Relaxed structures from a DFT study of Se on Ge's site in GeSi3 (P-4m2)

They can include metastable forms and reference structures, such as a clean host or a free molecule. Learned potentials proposed many of the starting structures, and made any amorphous part.

A periodic cell (Ge11SeSi36, charge +2), relaxed in r2SCAN:
48
Lattice="-3.8855 -7.7711 -5.4926 3.8855 -7.7711 5.4926 -7.7711 3.8855 5.4926" pbc="T T T"
Si -5.859 -5.851 -2.737
Si -1.957 -11.644 -1.406
Si -5.828 -7.772 -1.386
Si -1.948 -7.777 -1.377
Si -5.825 -3.885 -1.426
Si -1.974 -3.9 -1.42
Ge -3.89 -11.645 0.001
Ge -3.893 -7.776 0.019
Ge -7.758 -3.896 0.027
Ge -3.901 -3.899 0.004
Si -0.005 -13.521 1.45
Si -3.881 -9.723 1.408
Si -0.005 -9.706 1.412
Si -7.757 -5.845 1.399
Si -3.885 -5.833 1.401
Si -0.006 -5.833 1.409
Si -3.9 -1.962 1.397
Si -7.753 -1.938 1.389
Si -0.007 -2.026 1.456
Si -5.846 -9.685 2.735
Si -5.821 -5.824 2.744
Si -1.945 -5.822 2.742
Si -9.682 -1.98 2.746
Si -1.945 -9.71 2.752
Si -9.683 -5.804 2.752
Si -5.831 -1.952 2.752
Si -1.977 -1.919 2.753
Si -5.737 -11.656 4.018
Si 1.847 -7.765 4.026
Si -5.8 -7.76 4.079
Si -1.927 -7.763 4.073
Si -5.827 -3.891 4.08
Si -1.924 -3.884 4.07
Si -5.821 -0.013 4.082
Ge -7.754 -7.75 5.459
Ge -3.867 -7.772 5.49
Ge -0.017 -7.771 5.538
Ge -7.757 -3.886 5.495
Ge -3.88 -3.875 5.466
Ge -7.779 -0.017 5.457
Ge -3.892 -0.001 5.495
Si -3.88 -5.816 6.859
Si -0.009 -5.805 6.891
Si -3.884 -1.951 6.87
Si -5.805 -5.851 8.224
Si -1.967 -5.856 8.229
Si -5.81 -1.909 8.224
Se -3.885 -3.887 10.973

A periodic cell (Ge11SeSi36), relaxed in r2SCAN:
48
Lattice="-3.8855 -7.7711 -5.4926 3.8855 -7.7711 5.4926 -7.7711 3.8855 5.4926" pbc="T T T"
Si -1.94 -9.699 -2.727
Si -5.867 -5.81 -2.715
Si -1.933 -5.814 -2.732
Si -1.953 -11.636 -1.391
Si -5.838 -7.756 -1.399
Si -1.915 -7.752 -1.407
Si -5.833 -3.874 -1.39
Si -1.969 -3.884 -1.391
Ge -3.891 -11.634 0.022
Ge -3.867 -7.751 -0.012
Se -11.606 -3.874 0.007
Ge -7.778 -3.87 0.02
Ge -3.894 -3.882 0.03
Ge -0.017 -3.88 -0.003
Si -3.874 -9.685 1.403
Si 0.01 -9.711 1.416
Si -7.786 -5.827 1.403
Si -3.887 -5.824 1.409
Si 0.007 -5.813 1.412
Si -7.783 -1.915 1.4
Si -3.908 -1.944 1.414
Si -0.036 -13.454 1.499
Si -0.047 -2.072 1.515
Si -5.827 -9.664 2.708
Si -5.835 -5.809 2.744
Si -1.935 -9.712 2.757
Si -1.938 -5.803 2.751
Si -5.846 -1.939 2.757
Si -1.995 -1.935 2.785
Si -5.687 -11.637 3.921
Si 1.912 -7.763 4.039
Si -5.835 -7.752 4.073
Si -1.912 -7.759 4.072
Si -5.81 -3.879 4.091
Si -1.944 -3.873 4.101
Si -5.848 0.007 4.081
Ge -7.771 -7.753 5.49
Ge -3.875 -7.766 5.465
Ge 0.033 -7.766 5.523
Ge -7.738 -3.877 5.517
Ge -3.877 -3.884 5.518
Ge -3.903 0.011 5.492
Si -3.896 -5.848 6.881
Si -0.008 -5.811 6.899
Si -3.891 -1.924 6.885
Si -5.805 -5.845 8.245
Si -1.956 -5.846 8.212
Si -5.806 -1.911 8.247

A periodic cell (Ge11SeSi36, charge +1, atomic moments summing to 0.3 μB), relaxed in r2SCAN:
48
Lattice="-3.8855 -7.7711 -5.4926 3.8855 -7.7711 5.4926 -7.7711 3.8855 5.4926" pbc="T T T"
Si -5.862 -5.827 -2.73
Si -1.952 -11.641 -1.4
Si -5.832 -7.763 -1.398
Si -1.931 -7.763 -1.396
Si -5.832 -3.878 -1.41
Si -1.97 -3.889 -1.407
Ge -3.89 -11.639 0.006
Ge -3.88 -7.762 -0.002
Ge -7.771 -3.886 0.021
Ge -3.898 -3.889 0.012
Si -3.876 -9.702 1.399
Si 0.004 -9.705 1.409
Si -7.772 -5.838 1.398
Si -3.884 -5.828 1.401
Si 0.002 -5.822 1.405
Si -3.902 -1.952 1.402
Si -7.769 -1.929 1.391
Si -0.019 -13.476 1.476
Si -0.024 -2.05 1.479
Si -5.835 -9.68 2.716
Si -1.939 -9.711 2.749
Si -5.826 -5.822 2.738
Si -1.939 -5.814 2.743
Si -5.838 -1.949 2.748
Si -9.697 -5.811 2.757
Si -9.694 -1.951 2.752
Si -1.983 -1.929 2.764
Si -5.715 -11.653 3.967
Si 1.874 -7.765 4.025
Si -5.816 -7.761 4.072
Si -1.922 -7.762 4.069
Si -5.819 -3.889 4.079
Si -1.935 -3.88 4.082
Si -5.831 -0.007 4.077
Se -7.748 -11.653 5.484
Ge -3.871 -7.772 5.474
Ge 0.006 -7.768 5.525
Ge -7.76 -7.748 5.471
Ge -7.747 -3.879 5.5
Ge -3.879 -3.881 5.487
Ge -7.781 -0.005 5.467
Ge -3.895 0.003 5.489
Si -3.889 -5.834 6.865
Si -0.007 -5.807 6.891
Si -3.887 -1.939 6.874
Si -1.961 -5.856 8.213
Si -5.806 -5.848 8.229
Si -5.808 -1.909 8.232

A periodic cell (Ge23SeSi72), relaxed in r2SCAN:
96
Lattice="7.7711 0 -10.9852 3.8855 11.6566 -5.4926 7.7711 3.8855 10.9852" pbc="T T T"
Si 9.72 7.771 -12.395
Si 9.703 11.661 -12.379
Si 13.605 11.657 -12.383
Ge 7.779 7.762 -10.993
Ge 11.658 7.77 -10.991
Ge 7.764 11.649 -10.974
Ge 11.656 11.654 -10.989
Si 7.773 5.819 -9.575
Si 11.659 5.833 -9.578
Si 7.779 9.71 -9.573
Si 11.657 9.717 -9.578
Si 15.544 13.606 -9.569
Si 7.762 2.058 -9.495
Si 9.734 1.925 -8.24
Si 5.834 5.815 -8.247
Si 9.715 5.817 -8.243
Si 9.712 9.709 -8.238
Si 13.602 9.711 -8.244
Si 13.603 13.595 -8.238
Si 5.957 11.672 -7.031
Si 5.84 3.888 -6.905
Si 9.714 3.881 -6.902
Si 5.838 7.765 -6.902
Si 9.714 7.769 -6.904
Si 13.6 7.774 -6.906
Si 9.7 11.652 -6.894
Si 13.596 11.657 -6.901
Ge 3.895 3.876 -5.502
Ge 7.777 3.879 -5.496
Ge 11.657 3.88 -5.49
Ge 7.778 7.767 -5.497
Ge 11.658 7.768 -5.506
Se 3.893 11.644 -5.498
Ge 11.652 11.648 -5.495
Ge 7.769 11.655 -5.479
Ge 15.537 11.654 -5.498
Si 3.891 1.946 -4.076
Si 7.769 1.944 -4.082
Si 3.898 5.832 -4.093
Si 7.775 5.829 -4.087
Si 11.657 5.835 -4.09
Si 7.776 9.711 -4.081
Si 11.658 9.712 -4.088
Si 15.545 9.715 -4.09
Si 11.662 13.6 -4.089
Si 15.538 13.602 -4.088
Si 3.875 9.586 -3.956
Si 1.955 5.835 -2.765
Si 13.604 5.856 -2.766
Si 13.601 9.716 -2.756
Si 5.827 1.935 -2.739
Si 5.833 5.827 -2.749
Si 9.722 5.822 -2.749
Si 5.853 9.71 -2.727
Si 9.721 9.708 -2.745
Si 9.725 13.597 -2.746
Si 13.6 13.596 -2.747
Si 17.449 13.598 -2.722
Si 13.516 3.906 -1.488
Si 1.958 3.903 -1.416
Si 5.833 3.889 -1.407
Si 9.722 3.885 -1.407
Si 5.833 7.768 -1.402
Si 9.709 7.768 -1.407
Si 13.587 7.784 -1.411
Si 9.714 11.657 -1.407
Si 13.604 11.658 -1.411
Ge 3.891 3.889 -0.005
Ge 7.778 3.884 0.002
Ge 11.657 3.889 0.009
Ge 7.773 7.764 0.006
Ge 11.649 7.773 -0.006
Ge 15.543 7.775 -0.033
Ge 11.661 11.649 -0.012
Ge 7.779 11.654 0.004
Si 3.898 1.954 1.408
Si 7.776 5.83 1.415
Si 11.648 5.839 1.407
Si 7.775 9.716 1.411
Si 11.661 9.719 1.406
Si 11.655 13.597 1.396
Si 5.832 5.824 2.744
Si 9.72 9.708 2.742
Si 9.724 13.578 2.739
Si 13.6 13.566 2.72
Si 9.715 5.823 2.751
Si 13.573 5.818 2.754
Si 5.826 3.889 4.089
Si 9.718 3.886 4.089
Si 9.723 7.775 4.083
Si 9.709 11.653 4.089
Ge 7.772 3.886 5.488
Ge 7.774 7.777 5.473
Ge 11.661 11.642 5.474
Si 7.769 5.845 6.885
Si 9.711 5.864 8.21

A periodic cell (Ge23SeSi72, charge +2), relaxed in r2SCAN:
96
Lattice="7.7711 0 -10.9852 3.8855 11.6566 -5.4926 7.7711 3.8855 10.9852" pbc="T T T"
Si 9.723 7.764 -12.386
Si 9.719 11.655 -12.368
Si 13.604 11.659 -12.363
Ge 11.656 7.774 -10.98
Ge 11.66 11.655 -10.973
Si 7.777 5.823 -9.577
Si 11.662 5.829 -9.585
Si 7.781 9.716 -9.581
Si 11.658 9.712 -9.578
Si 15.534 13.608 -9.583
Si 7.774 2.038 -9.517
Si 9.748 1.928 -8.226
Si 9.722 5.829 -8.245
Si 9.717 9.704 -8.234
Si 13.6 9.711 -8.24
Si 13.6 13.595 -8.234
Si 5.926 11.659 -6.962
Si 5.839 3.887 -6.897
Si 9.702 3.894 -6.899
Si 5.847 7.757 -6.896
Si 9.722 7.762 -6.891
Si 13.602 7.77 -6.899
Si 9.716 11.654 -6.911
Si 13.588 11.65 -6.901
Ge 7.771 3.877 -5.488
Ge 11.66 3.877 -5.508
Ge 7.783 7.759 -5.492
Ge 11.668 7.77 -5.489
Ge 15.527 11.649 -5.496
Ge 7.792 11.655 -5.464
Ge 11.65 11.656 -5.491
Si 3.898 1.936 -4.091
Si 7.773 1.94 -4.085
Si 3.892 5.827 -4.087
Si 7.778 5.82 -4.09
Si 11.645 5.814 -4.099
Si 7.785 9.697 -4.093
Si 11.657 9.713 -4.094
Si 15.54 9.709 -4.094
Si 11.657 13.597 -4.093
Si 15.528 13.582 -4.092
Si 3.888 9.62 -4.024
Si 5.835 5.828 -2.752
Si 13.611 5.856 -2.765
Si 13.6 9.721 -2.755
Si 5.831 1.949 -2.743
Si 9.718 5.831 -2.744
Si 5.862 9.73 -2.732
Si 9.722 9.714 -2.746
Si 9.723 13.595 -2.744
Si 13.592 13.598 -2.744
Si 17.453 13.612 -2.734
Si 13.504 3.884 -1.471
Si 1.966 3.9 -1.404
Si 5.841 3.89 -1.405
Si 9.713 3.885 -1.415
Si 5.817 7.763 -1.405
Si 9.71 7.773 -1.407
Si 13.582 7.783 -1.409
Si 9.718 11.654 -1.405
Si 13.596 11.656 -1.407
Ge 3.903 3.892 0
Ge 7.779 3.885 0.005
Ge 11.639 3.883 0.029
Ge 7.769 7.776 -0.008
Ge 11.648 7.774 -0.003
Ge 15.544 7.784 -0.04
Ge 11.658 11.649 -0.003
Ge 7.79 11.655 0.011
Ge 15.535 11.654 -0.005
Si 3.901 1.954 1.4
Si 7.765 5.832 1.394
Si 11.642 5.84 1.401
Si 7.769 9.71 1.402
Si 11.652 9.711 1.4
Si 11.657 13.599 1.383
Si 5.83 5.832 2.744
Si 9.702 5.831 2.745
Si 9.712 9.707 2.741
Si 13.596 9.707 2.736
Si 9.728 13.567 2.733
Si 13.586 13.569 2.734
Si 13.568 5.81 2.756
Si 5.828 3.886 4.077
Si 9.709 3.886 4.081
Si 9.71 7.77 4.086
Si 9.695 11.642 4.09
Ge 7.767 3.883 5.48
Ge 11.645 3.884 5.489
Ge 7.771 7.774 5.487
Ge 11.651 7.77 5.484
Ge 11.657 11.642 5.457
Si 7.772 5.823 6.874
Si 9.702 5.862 8.223
Si 9.712 9.719 8.227
Se 7.771 3.885 10.982

A periodic cell (Ge23SeSi72, charge +1, atomic moments summing to 0.3 μB), relaxed in r2SCAN:
96
Lattice="7.7711 0 -10.9852 3.8855 11.6566 -5.4926 7.7711 3.8855 10.9852" pbc="T T T"
Si 9.714 7.767 -12.387
Si 9.707 11.656 -12.374
Si 13.601 11.656 -12.373
Ge 11.652 7.775 -10.983
Ge 11.654 11.657 -10.98
Si 7.772 5.822 -9.58
Si 11.657 5.83 -9.585
Si 7.773 9.709 -9.585
Si 11.652 9.714 -9.579
Si 15.535 13.605 -9.581
Si 7.77 2.052 -9.5
Si 9.739 1.936 -8.222
Si 9.715 5.826 -8.242
Si 9.709 9.708 -8.237
Si 13.597 9.715 -8.24
Si 13.598 13.596 -8.234
Si 5.939 11.66 -6.985
Si 5.83 3.887 -6.897
Si 9.707 3.892 -6.891
Si 5.836 7.762 -6.899
Si 9.714 7.766 -6.895
Si 13.595 7.772 -6.901
Si 9.716 11.655 -6.905
Si 13.593 11.653 -6.897
Ge 7.767 3.878 -5.491
Ge 11.661 3.883 -5.497
Ge 7.774 7.763 -5.493
Ge 11.658 7.772 -5.494
Ge 7.787 11.655 -5.475
Ge 11.654 11.658 -5.49
Ge 15.535 11.654 -5.494
Si 3.89 1.944 -4.093
Si 7.769 1.94 -4.085
Si 3.886 5.83 -4.086
Si 7.775 5.822 -4.091
Si 11.649 5.823 -4.094
Si 7.773 9.704 -4.093
Si 11.653 9.714 -4.094
Si 15.537 9.711 -4.094
Si 11.652 13.599 -4.091
Si 15.531 13.59 -4.087
Si 3.883 9.599 -4.001
Si 5.831 5.83 -2.751
Si 13.607 5.853 -2.764
Si 13.596 9.721 -2.753
Si 17.479 9.72 -2.754
Si 5.825 1.948 -2.743
Si 9.716 5.833 -2.743
Si 5.851 9.719 -2.727
Si 9.714 9.713 -2.748
Si 9.714 13.598 -2.745
Si 13.59 13.6 -2.745
Si 17.458 13.606 -2.731
Si 13.493 3.887 -1.485
Si 1.953 3.896 -1.406
Si 5.834 3.89 -1.404
Si 9.712 3.886 -1.41
Si 5.823 7.763 -1.399
Si 9.71 7.774 -1.403
Si 13.587 7.781 -1.41
Si 9.71 11.654 -1.408
Si 13.594 11.657 -1.407
Ge 3.892 3.889 -0.001
Ge 7.774 3.886 0.004
Ge 11.642 3.885 0.023
Se 15.533 3.89 -0.004
Ge 7.771 7.771 0.001
Ge 11.651 7.774 -0.001
Ge 15.54 7.782 -0.03
Ge 15.535 11.649 -0.005
Ge 7.779 11.656 0.007
Ge 11.652 11.652 -0.007
Si 3.89 1.948 1.401
Si 7.765 5.828 1.401
Si 11.643 5.835 1.404
Si 7.767 9.711 1.402
Si 11.652 9.715 1.399
Si 11.657 13.595 1.388
Si 5.826 5.83 2.745
Si 9.704 5.831 2.748
Si 9.711 9.711 2.741
Si 13.596 9.707 2.738
Si 9.722 13.575 2.731
Si 13.592 13.575 2.73
Si 13.571 5.818 2.758
Si 5.828 3.886 4.083
Si 9.71 3.887 4.086
Si 9.71 7.773 4.086
Si 9.703 11.649 4.087
Ge 7.767 3.885 5.487
Ge 11.644 3.885 5.497
Ge 7.767 7.776 5.483
Ge 11.651 7.775 5.487
Ge 11.655 11.642 5.468
Si 7.772 5.831 6.879
Si 9.708 5.857 8.221

A periodic cell (Ge11SeSi36, charge +2), relaxed in HSE06:
48
Lattice="-3.8855 -7.7711 -5.4926 3.8855 -7.7711 5.4926 -7.7711 3.8855 5.4926" pbc="T T T"
Si -5.859 -5.851 -2.737
Si -1.957 -11.644 -1.406
Si -5.828 -7.772 -1.386
Si -1.948 -7.777 -1.377
Si -5.825 -3.885 -1.426
Si -1.974 -3.9 -1.42
Ge -3.89 -11.645 0.001
Ge -3.893 -7.776 0.019
Ge -7.758 -3.896 0.027
Ge -3.901 -3.899 0.004
Si -0.005 -13.521 1.45
Si -3.881 -9.723 1.408
Si -0.005 -9.706 1.412
Si -7.757 -5.845 1.399
Si -3.885 -5.833 1.401
Si -0.006 -5.833 1.409
Si -3.9 -1.962 1.397
Si -7.753 -1.938 1.389
Si -0.007 -2.026 1.456
Si -5.846 -9.685 2.735
Si -5.821 -5.824 2.744
Si -1.945 -5.822 2.742
Si -9.682 -1.98 2.746
Si -1.945 -9.71 2.752
Si -9.683 -5.804 2.752
Si -5.831 -1.952 2.752
Si -1.977 -1.919 2.753
Si -5.737 -11.656 4.018
Si 1.847 -7.765 4.026
Si -5.8 -7.76 4.079
Si -1.927 -7.763 4.073
Si -5.827 -3.891 4.08
Si -1.924 -3.884 4.07
Si -5.821 -0.013 4.082
Ge -7.754 -7.75 5.459
Ge -3.867 -7.772 5.49
Ge -0.017 -7.771 5.538
Ge -7.757 -3.886 5.495
Ge -3.88 -3.875 5.466
Ge -7.779 -0.017 5.457
Ge -3.892 -0.001 5.495
Si -3.88 -5.816 6.859
Si -0.009 -5.805 6.891
Si -3.884 -1.951 6.87
Si -5.805 -5.851 8.224
Si -1.967 -5.856 8.229
Si -5.81 -1.909 8.224
Se -3.885 -3.887 10.973

A periodic cell (Ge11SeSi36, charge +1, net moment 1 μB), relaxed in HSE06:
48
Lattice="-3.8855 -7.7711 -5.4926 3.8855 -7.7711 5.4926 -7.7711 3.8855 5.4926" pbc="T T T"
Si -5.862 -5.827 -2.73
Si -1.952 -11.641 -1.4
Si -5.832 -7.763 -1.398
Si -1.931 -7.763 -1.396
Si -5.832 -3.878 -1.41
Si -1.97 -3.889 -1.407
Ge -3.89 -11.639 0.006
Ge -3.88 -7.762 -0.002
Ge -7.771 -3.886 0.021
Ge -3.898 -3.889 0.012
Si -3.876 -9.702 1.399
Si 0.004 -9.705 1.409
Si -7.772 -5.838 1.398
Si -3.884 -5.828 1.401
Si 0.002 -5.822 1.405
Si -3.902 -1.952 1.402
Si -7.769 -1.929 1.391
Si -0.019 -13.476 1.476
Si -0.024 -2.05 1.479
Si -5.835 -9.68 2.716
Si -1.939 -9.711 2.749
Si -5.826 -5.822 2.738
Si -1.939 -5.814 2.743
Si -5.838 -1.949 2.748
Si -9.697 -5.811 2.757
Si -9.694 -1.951 2.752
Si -1.983 -1.929 2.764
Si -5.715 -11.653 3.967
Si 1.874 -7.765 4.025
Si -5.816 -7.761 4.072
Si -1.922 -7.762 4.069
Si -5.819 -3.889 4.079
Si -1.935 -3.88 4.082
Si -5.831 -0.007 4.077
Se -7.748 -11.653 5.484
Ge -3.871 -7.772 5.474
Ge 0.006 -7.768 5.525
Ge -7.76 -7.748 5.471
Ge -7.747 -3.879 5.5
Ge -3.879 -3.881 5.487
Ge -7.781 -0.005 5.467
Ge -3.895 0.003 5.489
Si -3.889 -5.834 6.865
Si -0.007 -5.807 6.891
Si -3.887 -1.939 6.874
Si -1.961 -5.856 8.213
Si -5.806 -5.848 8.229
Si -5.808 -1.909 8.232

A periodic cell (Ge11SeSi36), relaxed in HSE06:
48
Lattice="-3.8855 -7.7711 -5.4926 3.8855 -7.7711 5.4926 -7.7711 3.8855 5.4926" pbc="T T T"
Si -1.94 -9.705 -2.724
Si -5.861 -5.807 -2.715
Si -1.934 -5.807 -2.729
Si -1.948 -11.642 -1.385
Si -5.838 -7.757 -1.4
Si -1.926 -7.752 -1.41
Si -5.834 -3.871 -1.387
Si -1.96 -3.88 -1.382
Ge -3.89 -11.638 0.019
Ge -7.783 -7.759 0.003
Ge -3.873 -7.748 -0.011
Se -11.622 -3.874 0.006
Ge -7.781 -3.872 0.014
Ge -3.892 -3.881 0.026
Ge -0.008 -3.884 0.001
Si -3.872 -9.685 1.395
Si 0.011 -9.705 1.41
Si -7.786 -5.823 1.402
Si -3.886 -5.821 1.408
Si 0.007 -5.819 1.409
Si -7.785 -1.919 1.396
Si -3.903 -1.943 1.411
Si -0.033 -13.453 1.496
Si -0.044 -2.078 1.514
Si -5.821 -9.667 2.705
Si -5.834 -5.812 2.747
Si -1.934 -9.709 2.754
Si -1.936 -5.806 2.753
Si -5.845 -1.934 2.753
Si -1.99 -1.941 2.785
Si -5.696 -11.636 3.926
Si 1.904 -7.763 4.038
Si -5.83 -7.758 4.079
Si -1.919 -7.761 4.079
Si -5.82 -3.876 4.09
Si -1.949 -3.876 4.108
Si -5.84 0.01 4.086
Ge -7.768 -7.75 5.491
Ge -3.877 -7.762 5.476
Ge 0.028 -7.767 5.52
Ge -7.751 -3.876 5.51
Ge -3.887 -3.884 5.514
Si -3.891 -5.84 6.884
Si 0 -5.814 6.895
Si -3.887 -1.926 6.883
Si -5.805 -5.845 8.244
Si -1.947 -5.843 8.212
Si -5.806 -1.912 8.244

A periodic cell (Ge11SeSi36, charge +2), relaxed in DD-RSH-CAM:
48
Lattice="-3.8855 -7.7711 -5.4926 3.8855 -7.7711 5.4926 -7.7711 3.8855 5.4926" pbc="T T T"
Si -5.859 -5.851 -2.737
Si -1.957 -11.644 -1.406
Si -5.828 -7.772 -1.386
Si -1.948 -7.777 -1.377
Si -5.825 -3.885 -1.426
Si -1.974 -3.9 -1.42
Ge -3.89 -11.645 0.001
Ge -3.893 -7.776 0.019
Ge -7.758 -3.896 0.027
Ge -3.901 -3.899 0.004
Si -0.005 -13.521 1.45
Si -3.881 -9.723 1.408
Si -0.005 -9.706 1.412
Si -7.757 -5.845 1.399
Si -3.885 -5.833 1.401
Si -0.006 -5.833 1.409
Si -3.9 -1.962 1.397
Si -7.753 -1.938 1.389
Si -0.007 -2.026 1.456
Si -5.846 -9.685 2.735
Si -5.821 -5.824 2.744
Si -1.945 -5.822 2.742
Si -9.682 -1.98 2.746
Si -1.945 -9.71 2.752
Si -9.683 -5.804 2.752
Si -5.831 -1.952 2.752
Si -1.977 -1.919 2.753
Si -5.737 -11.656 4.018
Si 1.847 -7.765 4.026
Si -5.8 -7.76 4.079
Si -1.927 -7.763 4.073
Si -5.827 -3.891 4.08
Si -1.924 -3.884 4.07
Si -5.821 -0.013 4.082
Ge -7.754 -7.75 5.459
Ge -3.867 -7.772 5.49
Ge -0.017 -7.771 5.538
Ge -7.757 -3.886 5.495
Ge -3.88 -3.875 5.466
Ge -7.779 -0.017 5.457
Ge -3.892 -0.001 5.495
Si -3.88 -5.816 6.859
Si -0.009 -5.805 6.891
Si -3.884 -1.951 6.87
Si -5.805 -5.851 8.224
Si -1.967 -5.856 8.229
Si -5.81 -1.909 8.224
Se -3.885 -3.887 10.973

A periodic cell (Ge11SeSi36, charge +1, net moment 1 μB), relaxed in DD-RSH-CAM:
48
Lattice="-3.8855 -7.7711 -5.4926 3.8855 -7.7711 5.4926 -7.7711 3.8855 5.4926" pbc="T T T"
Si -5.862 -5.827 -2.73
Si -1.952 -11.641 -1.4
Si -5.832 -7.763 -1.398
Si -1.931 -7.763 -1.396
Si -5.832 -3.878 -1.41
Si -1.97 -3.889 -1.407
Ge -3.89 -11.639 0.006
Ge -3.88 -7.762 -0.002
Ge -7.771 -3.886 0.021
Ge -3.898 -3.889 0.012
Si -3.876 -9.702 1.399
Si 0.004 -9.705 1.409
Si -7.772 -5.838 1.398
Si -3.884 -5.828 1.401
Si 0.002 -5.822 1.405
Si -3.902 -1.952 1.402
Si -7.769 -1.929 1.391
Si -0.019 -13.476 1.476
Si -0.024 -2.05 1.479
Si -5.835 -9.68 2.716
Si -1.939 -9.711 2.749
Si -5.826 -5.822 2.738
Si -1.939 -5.814 2.743
Si -5.838 -1.949 2.748
Si -9.697 -5.811 2.757
Si -9.694 -1.951 2.752
Si -1.983 -1.929 2.764
Si -5.715 -11.653 3.967
Si 1.874 -7.765 4.025
Si -5.816 -7.761 4.072
Si -1.922 -7.762 4.069
Si -5.819 -3.889 4.079
Si -1.935 -3.88 4.082
Si -5.831 -0.007 4.077
Se -7.748 -11.653 5.484
Ge -3.871 -7.772 5.474
Ge 0.006 -7.768 5.525
Ge -7.76 -7.748 5.471
Ge -7.747 -3.879 5.5
Ge -3.879 -3.881 5.487
Ge -7.781 -0.005 5.467
Ge -3.895 0.003 5.489
Si -3.889 -5.834 6.865
Si -0.007 -5.807 6.891
Si -3.887 -1.939 6.874
Si -1.961 -5.856 8.213
Si -5.806 -5.848 8.229
Si -5.808 -1.909 8.232

A periodic cell (Ge11SeSi36), relaxed in DD-RSH-CAM:
48
Lattice="-3.8855 -7.7711 -5.4926 3.8855 -7.7711 5.4926 -7.7711 3.8855 5.4926" pbc="T T T"
Si -1.94 -9.699 -2.727
Si -5.867 -5.81 -2.715
Si -1.933 -5.814 -2.732
Si -1.953 -11.636 -1.391
Si -5.838 -7.756 -1.399
Si -1.915 -7.752 -1.407
Si -5.833 -3.874 -1.39
Si -1.969 -3.884 -1.391
Ge -3.891 -11.634 0.022
Ge -3.867 -7.751 -0.012
Se -11.606 -3.874 0.007
Ge -7.778 -3.87 0.02
Ge -3.894 -3.882 0.03
Ge -0.017 -3.88 -0.003
Si -3.874 -9.685 1.403
Si 0.01 -9.711 1.416
Si -7.786 -5.827 1.403
Si -3.887 -5.824 1.409
Si 0.007 -5.813 1.412
Si -7.783 -1.915 1.4
Si -3.908 -1.944 1.414
Si -0.036 -13.454 1.499
Si -0.047 -2.072 1.515
Si -5.827 -9.664 2.708
Si -5.835 -5.809 2.744
Si -1.935 -9.712 2.757
Si -1.938 -5.803 2.751
Si -5.846 -1.939 2.757
Si -1.995 -1.935 2.785
Si -5.687 -11.637 3.921
Si 1.912 -7.763 4.039
Si -5.835 -7.752 4.073
Si -1.912 -7.759 4.072
Si -5.81 -3.879 4.091
Si -1.944 -3.873 4.101
Si -5.848 0.007 4.081
Ge -7.771 -7.753 5.49
Ge -3.875 -7.766 5.465
Ge 0.033 -7.766 5.523
Ge -7.738 -3.877 5.517
Ge -3.877 -3.884 5.518
Ge -3.903 0.011 5.492
Si -3.896 -5.848 6.881
Si -0.008 -5.811 6.899
Si -3.891 -1.924 6.885
Si -5.805 -5.845 8.245
Si -1.956 -5.846 8.212
Si -5.806 -1.911 8.247
